Relaxed structures from a DFT study of a free-standing (001) film of 4 cation layers cut from α-PbO2-type (Pbcn) TiO2; indexed on a 4.5 × 5.5 × 4.9 Å cell, bare

They can include metastable forms, forms that only their symmetry keeps from distorting, and reference structures, such as a clean host or a free molecule. Many lattices were held, and may come from another functional. Learned potentials proposed many of the starting structures, and made any amorphous part.

A film (16 O and 8 Ti atoms), relaxed in r2SCAN+rVV10:
24
Lattice="4.5346 0 0 0 5.4975 0 0 0 22.9" pbc="T T F"
O 3.469 2.281 6.991
O 3.328 5.03 6.995
Ti 4.276 0.897 7.831
Ti 2.522 3.643 7.83
O 1.272 2.083 8.535
O 0.99 4.831 8.534
O 3.479 0.71 9.442
O 3.321 3.458 9.441
Ti 2.107 1.849 10.183
Ti 0.157 4.598 10.182
O 1.242 3.395 11.05
O 1.023 0.646 11.051
O 3.509 4.847 11.849
O 3.29 2.098 11.85
Ti 4.374 0.895 12.718
Ti 2.425 3.644 12.717
O 1.21 2.036 13.459
O 1.053 4.784 13.458
O 3.542 0.662 14.366
O 3.259 3.411 14.365
Ti 2.01 1.851 15.07
Ti 0.256 4.597 15.069
O 1.205 0.463 15.905
O 1.062 3.212 15.909
